Relaxed point defects in In3Ga5O9N2 (P3m1)

Each is one defect in a periodic cell, named by the atoms that it adds and removes. Nearby atoms may have rearranged, and its site needn't be the most stable one. Unless it was free, the lattice is the bulk crystal's, which may come from another functional.

One O vacancy (Ga35In21N14O62, charge +2), loosely relaxed in r2SCAN:
132
Lattice="-8.2498 2.8578 0 -6.5999 -5.7157 0 -1.65 -2.8578 23.2065" pbc="T T T"
In -5.058 -2.918 0.033
In -11.569 -2.828 0.033
In -9.792 -0.061 0.034
In -6.566 0.004 0.034
In -3.299 0.126 0.03
In -8.265 2.829 0.036
In -8.25 -2.856 0.062
O -4.845 -1.008 0.991
O -1.752 -1.012 0.993
O -11.553 -0.834 0.993
O -6.635 -3.851 1.129
O -9.921 -3.758 1.127
O -8.195 -0.96 1.128
O -6.599 1.907 1.108
Ga -13.199 -3.809 3.066
Ga -9.905 -3.795 3.092
Ga -6.612 -3.821 3.095
Ga -8.235 -0.955 3.097
Ga -4.932 -0.961 3.052
Ga -1.67 -0.963 3.056
Ga -11.551 -0.929 3.053
N -6.617 -5.738 3.471
N -8.252 -2.861 3.507
N -4.953 -2.861 3.47
N -11.559 -2.834 3.473
N -9.901 -0.003 3.47
N -6.573 -0.006 3.47
N -3.303 0 3.471
Ga -6.61 -5.727 5.534
O -13.202 -3.812 5.545
O -9.914 -3.812 5.541
O -6.596 -3.82 5.539
Ga -8.253 -2.858 5.544
Ga -4.95 -2.86 5.537
Ga -11.558 -2.847 5.534
O -8.247 -0.943 5.528
Ga -9.902 0.001 5.541
Ga -6.59 -0.002 5.536
Ga -3.305 -0.002 5.539
O -4.946 -0.959 5.562
O -1.662 -0.957 5.557
O -11.549 -0.945 5.562
O -6.604 -5.716 7.502
O -11.555 -2.859 7.503
O -8.254 -2.854 7.501
O -4.954 -2.863 7.507
O -9.893 -0.004 7.51
O -6.604 -0.006 7.505
O -3.301 0.003 7.511
In -13.204 -3.812 8.553
In -9.905 -3.81 8.566
In -6.602 -3.813 8.559
In -11.552 -0.954 8.556
In -8.251 -0.953 8.585
In -4.953 -0.955 8.563
In -1.652 -0.954 8.566
O -11.558 -4.763 9.65
O -8.25 -4.759 9.649
O -9.911 -1.909 9.649
O -6.598 -1.916 9.649
O -3.302 -1.911 9.649
O -4.952 -4.766 9.655
O -8.247 0.962 9.65
O -8.251 -6.669 11.649
Ga -11.551 -4.766 11.59
Ga -8.254 -4.764 11.59
Ga -4.951 -4.764 11.59
Ga -9.895 -1.907 11.597
Ga -6.604 -1.902 11.596
Ga -3.301 -1.904 11.59
O -8.252 -0.953 11.616
Ga -8.255 0.948 11.597
O -13.204 -3.816 11.683
O -9.903 -3.811 11.651
O -6.604 -3.808 11.677
O -11.546 -0.953 11.676
O -4.953 -0.956 11.652
O -14.868 -4.788 13.604
O -11.539 -4.767 13.596
O -8.262 -4.771 13.596
O -4.952 -4.761 13.59
O -9.873 -1.904 13.604
O -6.618 -1.88 13.604
O -3.303 -1.892 13.596
In -8.265 -6.677 14.623
In -13.206 -3.821 14.57
In -9.887 -3.816 14.621
In -6.611 -3.8 14.573
In -11.54 -0.948 14.574
In -4.954 -0.936 14.62
In -8.252 -0.951 14.68
O -6.61 -5.72 15.699
O -11.542 -2.859 15.698
O -4.954 -2.844 15.699
O -13.197 -5.699 15.787
O -9.902 -5.714 15.789
O -8.242 -2.868 15.789
O -9.917 -0.001 15.789
Ga -6.626 -5.732 17.581
Ga -11.518 -2.865 17.58
Ga -4.956 -2.818 17.581
Ga -13.193 -5.693 17.725
Ga -9.901 -5.711 17.732
Ga -8.239 -2.868 17.727
Ga -9.918 0.003 17.727
N -4.95 -4.761 18.004
N -8.21 -4.793 18.214
N -14.856 -4.729 18.208
N -11.545 -4.711 18.213
N -9.925 -1.928 18.21
N -6.569 -1.914 18.21
N -3.348 -1.924 18.214
Ga -4.949 -4.762 19.871
Ga -8.226 -4.767 20.221
Ga -14.833 -4.74 20.218
Ga -11.559 -4.737 20.221
Ga -9.925 -1.898 20.219
Ga -6.593 -1.927 20.219
Ga -3.319 -1.923 20.221
O -13.194 -5.72 20.268
O -9.902 -5.714 20.256
O -8.26 -2.858 20.264
O -9.897 0.013 20.263
O -6.459 -5.635 20.529
O -4.955 -3.017 20.531
O -11.688 -2.773 20.531
O -9.886 -7.599 22.2
O -14.876 -4.782 22.196
O -11.536 -4.781 22.201
O -8.273 -4.761 22.2
O -9.869 -1.913 22.197
O -6.607 -1.872 22.196

One O vacancy (Ga35In21N14O62, charge +1, atomic moments summing to 0.7 μB), loosely relaxed in r2SCAN:
132
Lattice="-8.2498 2.8578 0 -6.5999 -5.7157 0 -1.65 -2.8578 23.2065" pbc="T T T"
In -6.596 -5.71 0.041
In -11.55 -2.863 0.038
In -6.608 0.004 0.041
In -8.251 -2.856 0.06
O -9.904 -3.826 1.105
O -6.584 -3.802 1.107
O -4.933 -0.961 1.072
O -1.67 -0.959 1.073
O -11.551 -0.931 1.073
O -8.265 -0.939 1.107
O -6.6 1.908 1.118
Ga -13.198 -3.808 3.07
Ga -9.9 -3.812 3.063
Ga -6.598 -3.808 3.065
Ga -4.943 -0.956 3.053
Ga -1.658 -0.954 3.054
Ga -11.548 -0.942 3.054
Ga -8.251 -0.948 3.068
N -6.607 -5.721 3.499
N -11.549 -2.85 3.499
N -8.251 -2.86 3.501
N -4.947 -2.859 3.507
N -9.904 0.002 3.506
N -6.591 -0.005 3.498
N -3.303 -0.005 3.505
Ga -6.606 -5.718 5.538
Ga -11.551 -2.854 5.538
Ga -8.252 -2.857 5.539
Ga -4.95 -2.859 5.54
Ga -9.902 0 5.542
Ga -6.598 -0.004 5.539
Ga -3.303 -0.001 5.541
O -13.201 -3.811 5.581
O -9.904 -3.811 5.586
O -6.601 -3.812 5.585
O -11.55 -0.952 5.606
O -8.251 -0.951 5.573
O -4.95 -0.954 5.605
O -1.654 -0.953 5.602
O -6.599 -5.714 7.521
O -11.554 -2.863 7.522
O -8.253 -2.854 7.521
O -4.953 -2.862 7.523
O -9.894 -0.002 7.526
O -6.608 -0.003 7.523
O -3.301 0.003 7.527
In -13.203 -3.812 8.558
In -9.902 -3.809 8.566
In -6.603 -3.811 8.559
In -11.551 -0.954 8.554
In -8.252 -0.954 8.582
In -4.953 -0.954 8.559
In -1.65 -0.953 8.562
O -11.557 -4.764 9.658
O -8.249 -4.76 9.658
O -4.951 -4.764 9.664
O -9.911 -1.908 9.659
O -6.597 -1.913 9.658
O -3.302 -1.909 9.656
O -8.249 0.961 9.66
Ga -11.551 -4.766 11.592
Ga -8.253 -4.765 11.593
Ga -4.95 -4.762 11.592
Ga -9.896 -1.906 11.599
Ga -6.604 -1.902 11.598
Ga -3.301 -1.903 11.592
O -8.252 -0.953 11.627
Ga -8.255 0.949 11.599
O -8.251 -6.669 11.656
O -13.204 -3.815 11.683
O -9.903 -3.811 11.656
O -6.604 -3.808 11.679
O -11.546 -0.952 11.681
O -4.952 -0.956 11.658
O -14.866 -4.785 13.602
O -11.541 -4.766 13.594
O -8.261 -4.771 13.594
O -4.952 -4.762 13.59
O -9.876 -1.906 13.602
O -6.616 -1.883 13.601
O -3.304 -1.894 13.594
In -8.265 -6.677 14.624
In -13.205 -3.822 14.578
In -9.887 -3.817 14.622
In -6.611 -3.801 14.58
In -11.54 -0.948 14.58
In -4.953 -0.937 14.62
In -8.252 -0.952 14.675
O -6.609 -5.72 15.696
O -11.542 -2.86 15.697
O -4.954 -2.846 15.696
O -13.197 -5.702 15.776
O -9.902 -5.715 15.776
O -8.244 -2.868 15.776
O -9.915 -0.001 15.777
Ga -6.624 -5.731 17.589
Ga -11.52 -2.865 17.589
Ga -4.956 -2.821 17.588
Ga -13.193 -5.698 17.725
Ga -9.9 -5.712 17.73
Ga -8.242 -2.868 17.726
Ga -9.915 0.004 17.726
N -4.95 -4.762 18.003
N -8.215 -4.79 18.194
N -14.853 -4.733 18.188
N -11.546 -4.719 18.192
N -9.923 -1.923 18.189
N -6.574 -1.916 18.189
N -3.342 -1.922 18.192
Ga -4.949 -4.761 19.883
O -13.194 -5.726 20.229
O -9.903 -5.716 20.223
Ga -8.233 -4.767 20.214
Ga -14.831 -4.745 20.21
Ga -11.559 -4.745 20.213
O -8.266 -2.859 20.227
Ga -9.922 -1.894 20.21
Ga -6.599 -1.928 20.21
Ga -3.315 -1.919 20.213
O -9.894 0.015 20.225
O -6.486 -5.649 20.451
O -4.954 -2.986 20.451
O -11.662 -2.79 20.451
O -9.883 -7.604 22.182
O -14.85 -4.781 22.178
O -11.544 -4.784 22.18
O -8.273 -4.756 22.183
O -9.885 -1.89 22.178
O -6.622 -1.896 22.178
In -6.609 -5.719 23.189
In -11.543 -2.862 23.19
In -4.951 -2.846 23.187

One N vacancy (Ga35In21N13O63, charge +3), loosely relaxed in r2SCAN:
132
Lattice="-8.2498 2.8578 0 -6.5999 -5.7157 0 -1.65 -2.8578 23.2065" pbc="T T T"
In -6.6 -5.713 0.013
O -9.902 -3.807 1.114
O -11.546 -0.953 1.115
O -8.251 -0.952 1.113
O -4.949 -0.951 1.122
O -6.597 -3.843 1.23
O -1.626 -0.933 1.222
O -6.632 1.92 1.229
Ga -9.837 -3.793 2.999
Ga -6.59 -3.407 3.034
Ga -2.007 -1.144 3.023
Ga -11.566 -1.016 3.001
Ga -4.948 -0.953 3.013
Ga -8.294 -0.903 2.999
Ga -6.256 1.696 3.03
N -11.473 -2.87 3.538
N -8.283 -2.786 3.536
N -4.878 -2.826 3.536
N -9.946 -0.058 3.536
N -6.601 -0.08 3.536
N -3.364 0.044 3.536
O -6.6 -3.976 5.267
O -13.349 -3.73 5.266
O -1.511 -0.865 5.274
O -9.908 -3.804 5.632
Ga -8.256 -2.873 5.556
Ga -4.944 -2.874 5.563
Ga -11.565 -2.847 5.556
O -8.253 -0.959 5.626
O -4.952 -0.953 5.624
O -11.54 -0.948 5.627
Ga -9.885 0.011 5.557
Ga -6.617 0.002 5.563
Ga -3.292 0.013 5.563
Ga -6.603 -5.715 5.932
O -11.643 -2.912 7.478
O -8.156 -2.905 7.479
O -5.051 -2.914 7.48
O -3.202 -0.059 7.481
O -9.904 0.107 7.481
O -6.6 0.117 7.48
O -6.6 -5.714 7.719
In -9.892 -3.812 8.49
In -11.557 -0.957 8.493
In -4.951 -0.951 8.488
In -8.253 -0.943 8.493
In -13.174 -3.825 8.8
In -6.6 -3.777 8.8
In -1.679 -0.966 8.801
O -11.469 -4.804 9.634
O -3.381 -1.953 9.635
O -9.902 -1.905 9.573
O -6.604 -1.811 9.634
O -8.31 -4.721 9.68
O -4.886 -4.729 9.68
O -8.256 0.883 9.68
O -8.266 -6.668 11.524
O -13.193 -3.821 11.523
O -6.595 -3.795 11.524
Ga -11.53 -4.769 11.615
Ga -4.93 -4.757 11.643
Ga -8.264 -4.745 11.644
Ga -9.9 -1.902 11.584
Ga -6.602 -1.879 11.615
Ga -3.32 -1.916 11.616
Ga -8.257 0.935 11.644
O -9.909 -3.789 11.66
O -11.53 -0.953 11.66
O -8.263 -0.967 11.659
O -4.95 -0.95 11.66
O -8.232 -4.773 13.581
O -4.972 -4.772 13.58
O -14.851 -4.736 13.581
O -11.573 -4.749 13.585
O -9.901 -1.902 13.598
O -6.6 -1.925 13.584
O -3.282 -1.889 13.585
In -9.905 -3.804 14.613
In -8.253 -0.954 14.612
In -11.547 -0.949 14.611
In -4.952 -0.949 14.609
In -8.252 -6.663 14.663
In -13.202 -3.808 14.663
In -6.6 -3.808 14.659
O -13.208 -5.722 15.733
O -9.907 -5.702 15.733
O -8.253 -2.862 15.736
O -4.941 -2.854 15.73
O -11.556 -2.847 15.739
O -9.894 0.005 15.736
O -6.601 -5.711 15.755
Ga -13.202 -5.714 17.669
Ga -9.904 -5.709 17.671
Ga -6.598 -5.709 17.691
Ga -8.252 -2.856 17.666
Ga -4.947 -2.851 17.665
Ga -11.548 -2.849 17.672
Ga -9.898 0.004 17.668
N -14.85 -4.762 18.164
N -11.554 -4.76 18.161
N -8.252 -4.763 18.167
N -4.948 -4.756 18.168
N -9.896 -1.905 18.162
N -6.602 -1.908 18.161
N -3.301 -1.905 18.159
Ga -14.855 -4.764 20.165
Ga -11.553 -4.76 20.162
Ga -8.251 -4.769 20.165
Ga -4.944 -4.754 20.166
Ga -9.899 -1.9 20.163
Ga -6.609 -1.901 20.162
Ga -3.3 -1.905 20.162
O -13.207 -5.713 20.32
O -9.902 -5.719 20.318
O -6.592 -5.714 20.325
O -11.546 -2.851 20.321
O -8.255 -2.864 20.338
O -4.956 -2.845 20.34
O -9.903 0.002 20.314
O -9.881 -7.629 22.226
O -14.869 -4.769 22.225
O -11.55 -4.762 22.192
O -8.247 -4.791 22.219
O -4.931 -4.749 22.218
O -9.898 -1.882 22.225
O -6.626 -1.891 22.22
In -13.201 -5.704 23.167
In -9.908 -5.72 23.169
In -6.587 -5.717 23.173
In -11.541 -2.86 23.165
In -8.259 -2.868 23.167
In -4.956 -2.842 23.162

One N vacancy (Ga35In21N13O63, charge +1), loosely relaxed in r2SCAN:
132
Lattice="-8.2498 2.8578 0 -6.5999 -5.7157 0 -1.65 -2.8578 23.2065" pbc="T T T"
O -9.906 -3.809 1.108
O -6.6 -3.815 1.123
O -8.248 -0.954 1.11
O -4.949 -0.953 1.109
O -1.65 -0.952 1.116
O -11.547 -0.949 1.107
O -6.604 1.906 1.12
Ga -9.91 -3.805 3.023
Ga -4.941 -0.957 3.024
Ga -11.544 -0.942 3.021
Ga -8.246 -0.946 3.027
Ga -13.227 -3.794 3.06
Ga -6.605 -3.833 3.063
Ga -1.615 -0.931 3.056
N -8.268 -2.859 3.523
N -4.938 -2.864 3.527
N -11.56 -2.841 3.524
N -9.896 0.01 3.525
N -6.589 0.005 3.525
N -3.29 0.005 3.524
O -6.603 -3.942 5.427
O -13.316 -3.742 5.436
O -1.537 -0.884 5.444
Ga -8.259 -2.882 5.53
Ga -4.95 -2.87 5.533
Ga -11.574 -2.839 5.531
Ga -9.876 0.015 5.531
Ga -6.607 0.01 5.533
Ga -3.287 0.005 5.533
O -9.925 -3.804 5.665
O -8.243 -0.969 5.661
O -4.949 -0.953 5.655
O -11.533 -0.934 5.672
Ga -6.601 -5.713 5.944
O -11.628 -2.898 7.506
O -8.178 -2.902 7.504
O -5.036 -2.903 7.503
O -3.221 -0.047 7.505
O -9.896 0.088 7.508
O -6.598 0.096 7.503
O -6.6 -5.712 7.754
In -9.896 -3.81 8.481
In -11.554 -0.955 8.479
In -4.951 -0.952 8.473
In -8.252 -0.947 8.482
In -13.171 -3.825 8.772
In -6.602 -3.774 8.774
In -1.681 -0.968 8.772
O -9.902 -1.904 9.602
O -11.48 -4.801 9.653
O -8.308 -4.725 9.697
O -4.891 -4.729 9.697
O -3.373 -1.947 9.652
O -6.604 -1.821 9.653
O -8.254 0.888 9.697
O -8.265 -6.668 11.564
Ga -11.533 -4.768 11.611
Ga -4.933 -4.756 11.64
Ga -8.264 -4.747 11.641
O -13.193 -3.819 11.563
O -6.597 -3.796 11.562
Ga -9.9 -1.902 11.575
Ga -6.602 -1.882 11.611
Ga -3.318 -1.915 11.611
Ga -8.257 0.938 11.641
O -9.91 -3.791 11.682
O -11.532 -0.952 11.684
O -8.261 -0.966 11.683
O -4.951 -0.95 11.679
O -11.572 -4.751 13.589
O -8.234 -4.771 13.587
O -4.972 -4.771 13.586
O -14.852 -4.738 13.587
O -9.902 -1.903 13.6
O -6.599 -1.924 13.589
O -3.285 -1.89 13.589
In -9.906 -3.803 14.615
In -8.253 -0.955 14.611
In -11.547 -0.949 14.611
In -4.952 -0.95 14.613
In -8.253 -6.663 14.661
In -13.202 -3.808 14.663
In -6.601 -3.808 14.663
O -13.208 -5.722 15.728
O -9.908 -5.703 15.729
O -8.254 -2.861 15.734
O -4.94 -2.855 15.728
O -11.556 -2.848 15.734
O -9.895 0.004 15.731
O -6.602 -5.712 15.752
Ga -13.201 -5.715 17.678
Ga -9.903 -5.71 17.681
Ga -6.601 -5.711 17.704
Ga -11.549 -2.851 17.682
Ga -8.25 -2.855 17.68
Ga -4.945 -2.854 17.678
Ga -9.898 0.003 17.674
N -11.554 -4.762 18.146
N -9.899 -1.904 18.149
N -6.598 -1.907 18.145
N -3.297 -1.905 18.145
N -14.85 -4.766 18.15
N -8.254 -4.762 18.15
N -4.949 -4.76 18.151
O -6.602 -5.717 20.249
Ga -14.853 -4.767 20.171
Ga -11.554 -4.763 20.171
Ga -8.254 -4.762 20.172
Ga -4.95 -4.762 20.172
Ga -9.901 -1.905 20.169
Ga -6.599 -1.906 20.169
Ga -3.3 -1.904 20.169
O -13.202 -5.717 20.259
O -9.904 -5.715 20.255
O -11.55 -2.858 20.258
O -8.25 -2.856 20.258
O -4.949 -2.856 20.26
O -9.903 0 20.267
O -9.899 -7.618 22.178
O -14.851 -4.762 22.177
O -11.55 -4.763 22.176
O -8.251 -4.765 22.176
O -4.953 -4.764 22.174
O -9.899 -1.905 22.176
O -6.601 -1.906 22.176
In -13.202 -5.716 23.191
In -9.9 -5.716 23.197
In -6.603 -5.716 23.195
In -11.55 -2.856 23.191
In -8.25 -2.856 23.194
In -4.949 -2.858 23.19
In -1.651 -2.858 23.197

One N vacancy (Ga35In21N13O63, charge +2, atomic moments summing to 0.5 μB), loosely relaxed in r2SCAN:
132
Lattice="-8.2498 2.8578 0 -6.5999 -5.7157 0 -1.65 -2.8578 23.2065" pbc="T T T"
In -6.602 -5.715 0.013
O -9.904 -3.81 1.109
O -11.549 -0.952 1.11
O -8.25 -0.952 1.109
O -4.951 -0.953 1.109
O -1.649 -0.948 1.148
O -6.599 -3.819 1.159
O -6.609 1.908 1.153
Ga -13.026 -3.914 3.029
Ga -9.874 -3.802 3.01
Ga -6.6 -3.596 3.033
Ga -11.554 -0.975 3.01
Ga -4.942 -0.954 3.013
Ga -1.816 -1.04 3.025
Ga -8.268 -0.922 3.01
N -11.517 -2.854 3.528
N -8.275 -2.821 3.528
N -4.913 -2.843 3.53
N -9.918 -0.02 3.528
N -6.59 -0.037 3.529
N -3.325 0.019 3.528
O -6.604 -3.946 5.364
O -13.32 -3.742 5.368
O -1.536 -0.881 5.378
Ga -8.258 -2.874 5.549
Ga -11.567 -2.843 5.549
O -9.914 -3.804 5.629
Ga -4.948 -2.871 5.552
O -8.249 -0.961 5.626
O -4.95 -0.954 5.633
O -11.539 -0.942 5.628
Ga -9.883 0.013 5.55
Ga -6.611 0.004 5.552
Ga -3.292 0.011 5.552
Ga -6.601 -5.714 5.914
O -11.622 -2.898 7.498
O -8.18 -2.895 7.498
O -5.03 -2.904 7.496
O -3.223 -0.043 7.498
O -9.901 0.083 7.5
O -6.601 0.092 7.497
O -6.6 -5.713 7.722
In -9.893 -3.811 8.508
In -11.557 -0.956 8.509
In -4.951 -0.951 8.495
In -8.252 -0.943 8.509
In -13.175 -3.824 8.768
In -6.6 -3.778 8.768
In -1.678 -0.965 8.769
O -11.484 -4.797 9.645
O -9.901 -1.903 9.595
O -3.367 -1.943 9.645
O -6.603 -1.827 9.645
O -8.296 -4.731 9.691
O -4.901 -4.737 9.691
O -8.254 0.901 9.691
O -8.264 -6.669 11.573
Ga -11.535 -4.767 11.616
Ga -4.935 -4.757 11.649
O -13.191 -3.818 11.574
O -6.596 -3.796 11.574
Ga -9.899 -1.902 11.585
Ga -6.602 -1.885 11.616
Ga -3.315 -1.913 11.617
Ga -8.259 -4.749 11.651
O -9.908 -3.793 11.662
O -11.533 -0.953 11.661
O -8.261 -0.964 11.66
O -4.95 -0.951 11.66
Ga -8.255 0.942 11.65
O -11.563 -4.754 13.59
O -8.237 -4.769 13.592
O -4.965 -4.768 13.591
O -14.85 -4.744 13.592
O -9.901 -1.902 13.599
O -6.6 -1.916 13.59
O -3.289 -1.895 13.59
In -9.905 -3.803 14.62
In -8.253 -0.955 14.621
In -11.545 -0.949 14.62
In -4.951 -0.95 14.616
In -8.252 -6.665 14.66
In -13.2 -3.809 14.659
In -6.6 -3.807 14.657
O -13.206 -5.722 15.733
O -9.906 -5.704 15.733
O -8.252 -2.862 15.737
O -4.942 -2.855 15.732
O -11.556 -2.85 15.739
O -9.895 0.005 15.738
O -6.6 -5.712 15.751
Ga -13.202 -5.714 17.675
Ga -9.904 -5.711 17.677
Ga -6.599 -5.711 17.697
Ga -11.549 -2.851 17.677
Ga -8.251 -2.856 17.674
Ga -4.947 -2.853 17.673
Ga -9.898 0.004 17.677
N -14.849 -4.764 18.157
N -11.554 -4.762 18.155
N -8.254 -4.764 18.159
N -4.949 -4.759 18.16
N -9.898 -1.906 18.153
N -6.601 -1.908 18.154
N -3.302 -1.905 18.152
Ga -14.856 -4.767 20.167
Ga -11.554 -4.762 20.164
Ga -8.254 -4.766 20.166
Ga -4.949 -4.76 20.167
Ga -9.901 -1.902 20.165
Ga -6.605 -1.904 20.162
Ga -3.301 -1.906 20.164
O -13.206 -5.715 20.287
O -9.904 -5.719 20.285
O -6.599 -5.717 20.282
O -11.548 -2.855 20.287
O -8.254 -2.86 20.294
O -4.953 -2.852 20.297
O -9.904 0 20.272
O -9.887 -7.626 22.2
O -14.866 -4.768 22.199
O -11.552 -4.763 22.182
O -8.251 -4.776 22.193
O -4.945 -4.759 22.19
O -9.9 -1.89 22.199
O -6.612 -1.899 22.193
In -13.202 -5.709 23.176
In -9.907 -5.718 23.178
In -6.595 -5.717 23.179
In -11.547 -2.86 23.173
In -8.255 -2.862 23.173
In -4.954 -2.851 23.17

One Ga vacancy (Ga34In21N14O63, charge -3), loosely relaxed in r2SCAN:
132
Lattice="-8.2498 2.8578 0 -6.5999 -5.7157 0 -1.65 -2.8578 23.2065" pbc="T T T"
In -4.962 -2.864 -0.002
In -6.598 0.013 -0.001
In -6.599 -5.716 0.543
O -9.889 -3.802 1.05
O -6.598 -3.621 1.115
O -11.547 -0.967 1.051
O -4.948 -0.953 1.053
O -1.812 -1.047 1.113
O -8.264 -0.948 1.051
O -6.435 1.811 1.113
N -6.598 -5.717 2.907
Ga -9.917 -3.791 3
Ga -8.253 -0.978 3.001
Ga -4.946 -0.953 3.005
Ga -11.521 -0.943 3.001
Ga -13.212 -3.813 3.247
Ga -6.585 -3.82 3.246
Ga -1.643 -0.936 3.246
N -8.296 -2.857 3.474
N -11.521 -2.819 3.475
N -4.876 -2.839 3.473
N -6.614 -0.073 3.471
N -9.877 -0.045 3.475
N -3.351 0.049 3.472
O -13.1 -3.88 5.394
O -6.587 -3.69 5.395
O -1.756 -1.003 5.393
Ga -11.563 -2.872 5.506
Ga -8.23 -2.864 5.506
Ga -4.946 -2.861 5.509
Ga -9.903 0.02 5.507
Ga -6.601 0 5.507
Ga -3.294 0.002 5.508
O -9.889 -3.802 5.684
O -11.545 -0.966 5.687
O -4.947 -0.953 5.665
O -8.261 -0.949 5.682
O -11.569 -2.874 7.549
O -8.228 -2.866 7.549
O -9.903 0.023 7.549
O -6.595 0.018 7.549
O -3.287 -0.014 7.549
O -4.969 -2.863 7.551
O -6.602 -5.715 7.706
In -9.903 -3.813 8.509
In -8.247 -0.955 8.511
In -4.951 -0.953 8.524
In -11.551 -0.949 8.509
In -13.225 -3.799 8.55
In -6.599 -3.837 8.554
In -1.629 -0.938 8.553
O -11.556 -4.762 9.678
O -8.305 -4.732 9.714
O -4.898 -4.734 9.714
O -9.901 -1.906 9.668
O -6.598 -1.909 9.678
O -3.299 -1.901 9.677
O -8.25 0.892 9.714
Ga -11.557 -4.76 11.586
Ga -8.262 -4.757 11.604
Ga -4.938 -4.755 11.604
Ga -9.901 -1.903 11.583
Ga -6.6 -1.911 11.587
Ga -3.297 -1.899 11.587
Ga -8.252 0.939 11.603
O -8.248 -6.667 11.702
O -13.205 -3.808 11.709
O -9.918 -3.8 11.732
O -6.6 -3.814 11.706
O -8.25 -0.973 11.728
O -4.951 -0.953 11.701
O -11.533 -0.94 11.728
O -14.853 -4.764 13.615
O -11.558 -4.767 13.613
O -8.25 -4.765 13.615
O -4.947 -4.758 13.616
O -9.901 -1.902 13.626
O -6.597 -1.907 13.616
O -3.301 -1.895 13.617
In -8.251 -6.67 14.646
In -13.201 -3.809 14.631
In -9.904 -3.808 14.625
In -6.6 -3.809 14.638
In -8.252 -0.954 14.64
In -4.951 -0.952 14.635
In -11.545 -0.945 14.64
O -13.2 -5.715 15.75
O -11.555 -2.859 15.748
O -9.903 -5.708 15.75
O -6.599 -5.713 15.751
O -8.248 -2.861 15.752
O -4.95 -2.858 15.754
O -9.898 0.005 15.759
Ga -13.205 -5.707 17.705
Ga -9.9 -5.72 17.705
Ga -6.598 -5.723 17.712
Ga -11.54 -2.851 17.703
Ga -8.257 -2.851 17.711
Ga -4.939 -2.849 17.713
Ga -9.897 0.004 17.743
N -8.251 -4.764 18.149
N -4.948 -4.765 18.15
N -6.597 -1.903 18.149
N -14.84 -4.762 18.157
N -11.549 -4.763 18.152
N -9.902 -1.912 18.156
N -3.302 -1.899 18.157
O -9.9 -0.001 20.128
O -13.208 -5.708 20.219
O -9.903 -5.726 20.218
O -6.611 -5.728 20.197
Ga -11.55 -4.763 20.184
Ga -8.256 -4.757 20.181
Ga -4.954 -4.772 20.181
O -11.54 -2.855 20.219
O -4.934 -2.861 20.195
O -8.256 -2.843 20.194
Ga -6.592 -1.904 20.181
Ga -14.864 -4.771 20.252
Ga -9.9 -1.89 20.252
Ga -3.286 -1.914 20.251
O -11.549 -4.764 22.132
O -4.978 -4.782 22.111
O -8.252 -4.729 22.111
O -6.569 -1.922 22.111
O -9.847 -7.653 22.198
O -14.902 -4.793 22.198
O -9.898 -1.845 22.198
In -13.208 -5.727 23.191
In -9.885 -5.719 23.193
In -4.938 -2.866 23.204
In -11.554 -2.845 23.192
